Relaxed surfaces of Th3Ni3Sb4 (I-43d)

Miller indices refer to the conventional cell with roughly a = 9.4 Å. A slab's termination, or an adsorbate's site, needn't be the most stable one. Unless it was free, the lattice is the bulk crystal's, which may come from another functional.

A (110) slab (12 Ni, 16 Sb and 12 Th atoms), relaxed in RPBE:
40
Lattice="8.4053 0 0 -2.8018 7.9246 0 0 0 29.3458" pbc="T T F"
Sb 5.141 3.432 7.88
Sb 0.938 1.328 8.738
Ni -0.844 3.386 8.883
Th 2.131 4.331 8.863
Ni 3.469 2.023 9.591
Th 6.273 6.013 9.588
Sb 0.996 7.281 9.947
Th 6.324 1.497 10.399
Ni 3.454 6.369 10.515
Sb 4.229 3.936 11.281
Sb -0.03 3.981 11.27
Th 2.121 1.468 12.044
Ni -0.698 6.448 12.061
Sb 5.174 7.302 12.368
Ni -0.696 1.994 12.967
Th 2.107 5.94 12.955
Sb 5.153 1.337 13.555
Ni 3.514 3.462 13.829
Th 6.316 4.457 13.821
Sb 0.963 3.262 14.667
Sb -0.438 7.224 14.679
Th 7.717 0.495 15.525
Ni 2.114 7.424 15.517
Sb 3.752 5.299 15.791
Th 3.508 1.978 16.391
Ni -2.097 5.956 16.378
Sb 6.574 3.34 16.977
Ni 0.703 2.485 17.285
Th 0.72 5.43 17.302
Sb 1.371 0.019 18.076
Sb 2.828 7.899 18.065
Ni 4.854 2.406 18.83
Th 4.923 5.459 18.947
Sb 2.397 3.319 19.399
Th 7.674 2.051 19.757
Ni 2.068 5.985 19.755
Th 3.532 0.369 20.483
Ni -2.245 7.348 20.463
Sb -0.463 5.29 20.607
Sb 3.74 7.394 21.466

A (110) slab with C added as an adsorbate (1 C, 12 Ni, 16 Sb and 12 Th atoms), relaxed in RPBE with the first 31 atoms held:
41
Lattice="8.4053 0 0 -2.8018 7.9246 0 0 0 29.3458" pbc="T T F"
Sb 5.141 3.432 6.63
Sb 0.938 1.328 7.488
Ni -0.844 3.386 7.633
Th 2.131 4.331 7.613
Ni 3.469 2.023 8.341
Th 6.273 6.013 8.338
Sb 0.996 7.281 8.697
Th 6.324 1.497 9.149
Ni 3.454 6.369 9.265
Sb 4.229 3.936 10.031
Sb -0.03 3.981 10.02
Th 2.121 1.468 10.794
Ni -0.698 6.448 10.811
Sb 5.174 7.302 11.118
Ni -0.696 1.994 11.717
Th 2.107 5.94 11.705
Sb 5.153 1.337 12.305
Ni 3.514 3.462 12.579
Th 6.316 4.457 12.571
Sb 0.963 3.262 13.417
Sb -0.438 7.224 13.429
Th 7.717 0.495 14.275
Ni 2.114 7.424 14.267
Sb 3.752 5.299 14.541
Th 3.508 1.978 15.141
Ni -2.097 5.956 15.128
Sb 6.574 3.34 15.727
Ni 0.703 2.485 16.035
Th 0.72 5.43 16.052
Sb 1.371 0.019 16.826
Sb 2.828 7.899 16.815
Ni 4.954 2.42 17.712
Th 4.963 5.468 17.699
Sb 2.462 3.336 18.057
Ni 2.052 5.961 18.463
Th -0.587 2.137 18.558
C 5.632 1.317 19.154
Ni -2.273 7.328 19.23
Th 3.427 0.393 19.308
Sb -0.472 5.298 19.408
Sb 3.697 7.476 20.231

A (110) slab (12 Ni, 16 Sb and 12 Th atoms), relaxed in r2SCAN+rVV10:
40
Lattice="8.2944 0 0 -2.7648 7.8201 0 0 0 29.1647" pbc="T T F"
Sb 5.083 3.366 7.884
Sb 0.924 1.317 8.716
Th 2.1 4.281 8.82
Ni -0.826 3.336 8.892
Th 6.193 5.929 9.546
Ni 3.411 1.997 9.584
Sb 0.991 7.194 9.924
Th 6.242 1.482 10.363
Ni 3.401 6.279 10.504
Sb -0.032 3.934 11.228
Sb 4.161 3.884 11.231
Th 2.098 1.448 11.992
Ni -0.694 6.361 12.007
Sb 5.111 7.212 12.295
Ni -0.687 1.968 12.9
Th 2.079 5.864 12.886
Sb 5.088 1.325 13.49
Ni 3.466 3.417 13.748
Th 6.232 4.399 13.74
Sb 0.953 3.209 14.576
Sb -0.429 7.119 14.589
Th 7.614 0.489 15.425
Ni 2.084 7.327 15.416
Sb 3.706 5.235 15.675
Th 3.461 1.954 16.279
Ni -2.069 5.878 16.265
Sb 6.494 3.302 16.87
Ni 0.688 2.451 17.158
Th 0.715 5.358 17.173
Sb 1.35 0.024 17.937
Sb 2.779 7.795 17.933
Ni 4.783 2.368 18.661
Th 4.86 5.392 18.802
Sb 2.374 3.284 19.241
Th 7.575 2.019 19.619
Ni 2.029 5.907 19.581
Th 3.482 0.371 20.344
Ni -2.208 7.246 20.273
Sb -0.459 5.227 20.449
Sb 3.701 7.276 21.281

A (110) slab (12 Ni, 16 Sb and 12 Th atoms), relaxed in r2SCAN+rVV10 with the first 15 atoms held:
40
Lattice="8.2944 0 0 -2.7648 7.8201 0 0 0 28.5611" pbc="T T F"
Sb -0.445 5.236 11.8
Th 3.456 0.489 12.043
Ni -2.074 7.331 12.043
Sb 5.085 3.213 12.889
Sb 3.702 7.123 12.889
Ni -0.691 3.421 13.736
Th 2.074 4.399 13.736
Sb 0.938 1.326 13.979
Ni 3.456 1.955 14.582
Th -2.074 5.865 14.582
Sb 0.938 7.191 15.186
Th 6.221 1.466 15.429
Ni 3.456 6.354 15.429
Sb -0.048 3.91 16.275
Sb 4.099 3.91 16.275
Th 3.458 1.938 8.061
Sb 6.457 3.168 8.141
Ni -1.986 5.703 8.165
Ni 0.741 2.668 8.759
Th 0.517 5.386 8.837
Sb 1.214 0.107 9.282
Sb 2.72 7.705 9.426
Ni 4.808 2.423 10.247
Th 4.902 5.389 10.378
Sb 2.33 3.326 10.644
Th 7.578 1.935 11.147
Ni 2.058 5.863 11.177
Ni -0.722 6.347 17.078
Th 2.105 1.494 17.186
Sb 5.107 7.196 17.28
Ni 7.601 1.912 17.928
Th 2.064 5.853 17.999
Sb 5.075 1.471 18.749
Ni 3.385 3.572 18.823
Th 6.247 4.466 18.806
Sb 0.887 3.151 19.726
Sb -0.381 7.076 19.693
Th 7.764 0.373 20.237
Ni 2.206 7.205 20.185
Sb 3.769 5.298 20.755

A (211) slab (18 Ni, 24 Sb and 18 Th atoms), relaxed in r2SCAN+rVV10 with the first 20 atoms held:
60
Lattice="8.2944 0 0 0 13.5447 0 0 0 26.5128" pbc="T T F"
Sb 7.85 1.089 11.72
Sb 3.702 5.683 11.72
Th 4.838 2.54 11.86
Th 0.691 4.233 11.86
Ni 2.074 1.693 12.349
Ni 6.221 5.079 12.349
Th 2.074 8.465 12.349
Th 6.221 11.852 12.349
Ni 7.603 9.312 12.838
Ni 3.456 11.005 12.838
Sb 3.702 0 13.607
Sb 7.85 6.772 13.607
Sb 5.085 9.069 13.675
Sb 0.938 11.248 13.675
Ni 6.221 0.847 13.815
Ni 2.074 5.926 13.815
Sb 2.717 3.386 14.304
Sb 6.864 3.386 14.304
Th 0.691 0.847 14.793
Th 4.838 5.926 14.793
Sb 5.024 7.873 7.678
Sb 0.877 12.445 7.678
Th 2.044 9.461 8.096
Th 6.192 10.856 8.096
Ni 7.473 8.601 8.609
Ni 3.325 11.716 8.609
Th 7.739 1.625 8.663
Th 3.592 5.147 8.663
Ni 4.897 2.555 9.222
Ni 0.749 4.217 9.222
Sb 5.071 0.022 9.365
Sb 0.924 6.75 9.365
Sb 2.373 2.291 9.642
Sb 6.52 4.482 9.642
Ni 3.42 7.65 9.889
Ni 7.567 12.667 9.889
Sb 4.111 10.133 10.467
Sb 8.258 10.184 10.467
Th 6.228 7.608 10.862
Th 2.08 12.709 10.862
Sb 2.33 7.86 15.526
Sb 6.478 12.458 15.526
Th 7.606 9.29 15.836
Th 3.459 11.027 15.836
Th 4.792 1.733 16.236
Th 0.645 5.04 16.236
Ni 4.834 8.429 16.294
Ni 0.687 11.888 16.294
Ni 2.015 2.49 16.675
Ni 6.162 4.282 16.675
Ni 0.655 7.673 17.433
Ni 4.803 12.644 17.433
Sb 7.763 2.314 17.641
Sb 3.615 4.459 17.641
Sb 2.327 0.064 17.659
Sb 6.474 6.708 17.659
Sb 1.31 10.125 18.31
Sb 5.458 10.193 18.31
Th 3.469 7.69 18.426
Th 7.616 12.627 18.426

A (310) slab (24 Ni, 32 Sb and 24 Th atoms), relaxed in r2SCAN+rVV10 with the first 32 atoms held:
80
Lattice="9.5776 0 0 -4.7888 15.1435 0 0 0 27.4648" pbc="T T F"
Th -2.394 7.95 11.974
Th 0 11.736 11.974
Sb 0.77 2.054 12.083
Sb 4.018 7.085 12.136
Sb 1.624 14.656 12.136
Th 1.197 5.3 12.353
Ni 5.986 5.3 12.353
Sb 4.018 3.516 12.57
Sb 0.77 8.546 12.623
Sb -3.165 11.088 12.57
Th 7.183 2.65 12.732
Th 4.789 14.008 12.732
Ni 4.789 1.136 13.489
Ni 2.394 12.493 13.489
Sb -1.624 14.169 13.597
Ni -1.197 9.843 13.867
Th 3.592 9.843 13.867
Sb -1.624 5.517 14.137
Ni 0 3.407 14.246
Ni 2.394 7.193 14.246
Th 2.394 1.893 15.003
Th 4.789 5.679 15.003
Sb 0.77 11.14 15.112
Sb 8.807 1.027 15.164
Sb 6.413 8.599 15.164
Ni -3.592 14.386 15.382
Th 1.197 14.386 15.382
Sb 1.624 5.03 15.599
Sb 4.018 12.602 15.599
Sb 5.559 2.489 15.652
Th 0 7.95 15.76
Th -2.394 11.736 15.76
Sb 3.153 2.515 8.053
Th -1.345 6.749 8.062
Ni 3.473 6.875 8.26
Ni 7.281 4.306 8.497
Ni 4.73 0.369 8.563
Sb 5.493 8.218 8.806
Sb -0.816 13.092 8.902
Th 0.108 2.633 8.998
Sb 1.493 5.55 8.971
Th 2.3 13.987 9.194
Sb 6.52 1.962 9.307
Sb -0.662 9.567 9.333
Th -3.448 11.365 9.411
Sb -4.103 14.583 9.506
Th 4.787 4.86 9.637
Ni 1.088 11.432 9.618
Th 2.377 8.597 9.858
Ni -0.062 7.189 10.434
Ni 2.332 3.467 10.452
Sb -1.605 5.082 10.739
Th 3.572 0.743 10.765
Ni 8.373 0.743 10.848
Sb 3.228 11.505 11.027
Ni -2.419 13.191 11.133
Ni 4.875 9.435 11.164
Ni 4.812 10.231 16.45
Ni 7.151 6.501 16.595
Sb 3.217 8.194 16.698
Ni 3.58 3.84 16.881
Th 8.338 3.82 16.952
Ni 0.06 12.515 17.141
Sb -1.582 14.496 17.133
Ni 7.183 1.133 17.247
Th 2.342 11.121 17.899
Th 4.796 14.75 18.04
Ni 1.061 8.313 18.087
Sb 5.484 5.13 18.228
Sb 1.655 2.632 18.348
Th 6.172 8.473 18.33
Sb -0.7 10.238 18.329
Th 2.316 5.747 18.546
Th 4.918 1.836 18.713
Sb 5.396 11.52 18.722
Sb 1.575 14.136 18.664
Sb -0.803 6.644 18.794
Ni 2.692 0.603 19.181
Ni -0.12 4.223 19.196
Sb 8.063 1.973 19.631

A (321) slab (30 Ni, 40 Sb and 30 Th atoms), relaxed in r2SCAN+rVV10 with the first 31 atoms held:
100
Lattice="8.2944 0 0 -2.7648 20.6899 0 0 0 28.0541" pbc="T T F"
Sb 3.702 3.483 11.786
Sb 2.32 13.828 11.786
Sb -1.827 15.967 12.198
Ni 6.221 2.771 12.289
Th 2.074 10.53 12.289
Sb 0.938 18.235 12.565
Th 2.074 6.096 12.929
Ni 3.456 19.027 12.929
Sb -0.445 12.273 13.478
Ni -0.691 6.835 13.569
Th 6.221 9.421 13.569
Sb -0.445 4.196 13.845
Sb 2.717 0.739 13.889
Sb 6.864 0.739 13.889
Ni 2.074 3.325 13.889
Ni 3.456 8.498 13.889
Th 4.838 13.67 13.889
Th -2.074 18.843 13.889
Ni 2.074 12.746 14.209
Th 0.691 15.333 14.209
Sb 5.085 6.438 14.346
Sb 3.702 16.783 14.346
Th 4.838 3.14 14.849
Sb 0.938 8.578 14.757
Ni -2.074 16.072 14.849
Sb 3.702 10.846 15.125
Ni 6.221 11.638 15.489
Th 2.074 19.397 15.489
Sb 2.32 4.883 16.037
Th 0.691 2.032 16.129
Ni -0.691 20.136 16.129
Sb 5.023 6.341 8.224
Ni 0.836 13.123 8.235
Th 4.833 20.685 8.196
Sb 2.285 18.933 8.428
Th 3.57 3.499 8.686
Sb 1.331 15.544 8.685
Sb 5.495 15.453 8.677
Ni 4.905 0.81 8.775
Th 2.192 7.891 8.913
Th 3.351 13.021 8.916
Ni 4.778 18.082 8.982
Sb 2.359 0.456 9.06
Ni 0.738 2.467 9.064
Sb 0.83 10.77 9.069
Th 6.101 9.289 9.179
Ni -0.897 6.861 9.316
Sb 6.509 2.676 9.539
Sb 0.923 4.981 9.612
Ni 3.47 10.156 9.695
Th -0.641 17.795 9.673
Ni 3.424 5.743 10.365
Th -0.652 13.523 10.405
Th 3.448 16.781 10.927
Ni 4.827 14.225 11.002
Sb 5.125 19.604 11.018
Th 4.839 0.353 11.326
Th 6.228 5.553 11.301
Ni -0.727 10.674 11.273
Sb 5.096 11.608 11.257
Ni 0.706 15.885 11.337
Sb -0.031 8.139 11.358
Sb 4.093 8.125 11.395
Th 0.695 2.014 11.63
Ni -0.681 20.114 11.607
Ni 2.02 16.641 16.419
Sb -0.447 17.5 16.379
Ni 6.246 1.104 16.475
Th -0.702 6.246 16.511
Th 0.698 11.464 16.512
Sb -1.446 14.057 16.484
Sb 2.698 14.076 16.525
Ni 4.827 5.288 16.798
Sb 6.49 9.395 16.803
Sb 5.113 19.778 16.832
Th 3.45 7.931 16.853
Sb 3.723 1.187 17.161
Th 4.795 16.475 17.437
Ni 0.679 8.693 17.453
Sb 6.472 3.442 17.783
Ni 0.714 4.141 17.973
Th 4.809 11.98 18.006
Ni 4.808 9.208 18.714
Ni 1.947 12.678 18.654
Th 0.578 15.397 18.72
Sb 2.296 18.213 18.688
Th 3.416 4.077 18.92
Ni 6.084 14.503 18.965
Th -0.653 19.583 18.956
Sb 1.247 6.553 19.085
Sb 5.434 6.63 19.125
Sb 2.319 10.101 19.126
Ni 4.921 18.67 19.072
Th 6.239 0.515 19.182
Ni 3.299 1.314 19.547
Sb 0.866 2.019 19.628
Sb -0.564 12.388 19.552
Th -0.697 8.996 19.695
Sb 3.591 14.402 19.694
Sb -1.877 16.899 20.236

A (100) slab (18 Ni, 24 Sb and 18 Th atoms), relaxed in r2SCAN+rVV10 with the first 24 atoms held:
60
Lattice="9.5776 0 0 0 9.5776 0 0 0 29.5595" pbc="T T F"
Sb 0.77 0.77 12.172
Sb 8.807 4.018 12.172
Ni 4.789 2.394 12.599
Th 0 7.183 12.599
Sb 3.165 6.413 13.026
Sb 6.413 7.954 13.026
Th 3.592 0 13.796
Ni 8.38 0 13.796
Ni 1.197 4.789 13.796
Th 5.986 4.789 13.796
Sb 6.413 1.624 14.566
Sb 3.165 3.165 14.566
Th 0 2.394 14.993
Ni 4.789 7.183 14.993
Sb 8.807 5.559 15.42
Sb 0.77 8.807 15.42
Ni 2.394 1.197 16.19
Ni 7.183 3.592 16.19
Th 2.394 5.986 16.19
Th 7.183 8.38 16.19
Sb 5.559 5.559 16.961
Sb 4.018 8.807 16.961
Th 4.789 2.394 17.388
Ni 0 7.183 17.388
Sb 7.92 1.651 8.135
Th 4.789 2.394 8.102
Sb 1.658 3.138 8.135
Ni 0 7.183 8.211
Th 0.984 0.017 9.064
Th 8.594 4.772 9.064
Ni 5.977 0.225 9.193
Ni 3.601 4.564 9.193
Sb 1.839 6.42 9.611
Sb 7.738 7.947 9.611
Ni 0 2.394 10.167
Th 4.789 7.183 10.357
Sb 3.939 0.723 10.606
Sb 5.639 4.066 10.606
Th 7.166 1.202 11.388
Th 2.411 3.587 11.388
Ni 7.238 5.998 11.37
Ni 2.339 8.369 11.37
Sb 7.948 1.639 17.777
Sb 1.629 3.15 17.777
Ni 5.983 0.026 18.538
Ni 3.595 4.763 18.538
Th 8.36 4.826 18.615
Th 1.217 9.54 18.615
Sb 1.638 6.339 19.449
Sb 7.94 8.027 19.449
Th 4.789 7.183 19.604
Ni 0 2.394 19.708
Sb 4.12 0.696 20.402
Sb 5.458 4.093 20.402
Ni 7.265 5.863 20.629
Ni 2.313 8.504 20.629
Th 7.274 1.329 20.876
Th 2.303 3.459 20.876
Sb 0.758 0.832 21.75
Sb 8.82 3.957 21.75

A (411) slab (30 Ni, 40 Sb and 30 Th atoms), relaxed in r2SCAN+rVV10 with the first 38 atoms held:
100
Lattice="13.5447 0 0 -6.7724 14.3664 0 0 0 27.4716" pbc="T T F"
Ni 0.847 5.587 11.761
Th -4.233 12.77 11.761
Sb 6.772 3.963 12.003
Ni 11.005 0 12.325
Th 5.926 7.183 12.325
Sb 11.248 2.651 12.445
Sb 3.386 5.101 12.406
Sb 7.862 9.834 12.445
Ni -1.693 11.573 12.607
Th 5.079 11.573 12.607
Ni 5.926 1.596 12.889
Th -2.54 8.779 12.889
Sb 6.772 14.339 13.132
Sb 3.386 1.11 13.535
Th 0.847 3.193 13.454
Ni 2.54 10.376 13.454
Sb -1.089 5.844 13.574
Sb 2.297 13.027 13.574
Th 1.693 7.582 13.736
Ni 8.465 7.582 13.736
Th 9.312 4.789 14.018
Ni 7.619 11.972 14.018
Sb 0 10.348 14.261
Ni 4.233 6.385 14.582
Th -0.847 13.568 14.582
Sb 7.862 1.853 14.703
Sb 4.476 9.036 14.703
Sb -3.386 11.486 14.663
Ni -1.693 3.592 14.865
Th 5.079 3.592 14.865
Th 11.005 0.798 15.147
Ni -0.847 7.981 15.147
Sb 6.772 6.357 15.39
Ni 2.54 2.394 15.711
Th 7.619 9.578 15.711
Sb 2.297 5.046 15.831
Sb -3.386 7.495 15.792
Sb 5.683 12.229 15.831
Sb 4.533 4.213 7.916
Sb 1.077 11.382 7.865
Ni 4.27 1.59 8.196
Th -1.609 13.145 8.348
Sb 6.867 1.477 8.392
Ni 5.007 12.873 8.421
Th 4.047 10.518 8.56
Sb 2.206 0.219 8.902
Sb 10.222 2.849 8.99
Th 7.507 4.548 8.954
Sb 5.711 7.489 8.951
Ni -4.159 12.023 9.276
Ni 1.795 9.327 9.4
Th 2.688 6.306 9.548
Th 8.468 9.129 9.471
Sb 6.876 11.849 9.599
Ni 0.729 13.509 9.59
Th 12.68 0.811 10.063
Sb 1.088 3.487 10.142
Sb -2.253 10.565 10.123
Sb 3.254 13.197 10.133
Ni 5.108 5.24 10.348
Ni -2.558 8.019 10.371
Th -1.651 5.076 10.49
Th 4.206 2.356 10.59
Sb -0.006 7.831 10.575
Ni 5.95 9.557 10.623
Ni 9.293 3.977 11.238
Sb 9.077 6.557 11.237
Th 0.856 11.155 11.172
Sb 3.427 9.053 11.341
Ni 1.631 1.194 11.433
Th 8.436 1.233 11.41
Sb -1.089 13.821 11.379
Th -5.059 13.918 15.961
Ni 1.644 14.016 16.039
Ni 7.558 4.011 16.309
Th 2.485 11.208 16.343
Sb 0.034 2.301 16.69
Ni -2.502 12.75 16.727
Th -0.806 5.491 16.775
Sb 10.088 3.566 17.04
Th -1.733 10.123 17.008
Sb 4.417 0.979 17.057
Ni 5.108 10.002 17.122
Sb 0.933 8.203 17.151
Ni 5.869 14.328 17.186
Th 4.159 7.262 17.447
Ni 9.105 8.959 17.703
Th 7.608 1.515 17.846
Sb -0.081 12.82 17.818
Th 8.332 6.173 18.047
Ni 1.613 5.822 18.061
Sb 3.404 13.984 18.137
Ni 0.973 10.507 18.216
Sb -4.41 11.547 18.245
Th 2.645 3.248 18.328
Sb 5.723 4.196 18.359
Sb 6.8 8.946 18.935
Th 5.776 11.97 18.901
Ni 6.117 6.526 19.215
Sb 3.403 9.884 19.194
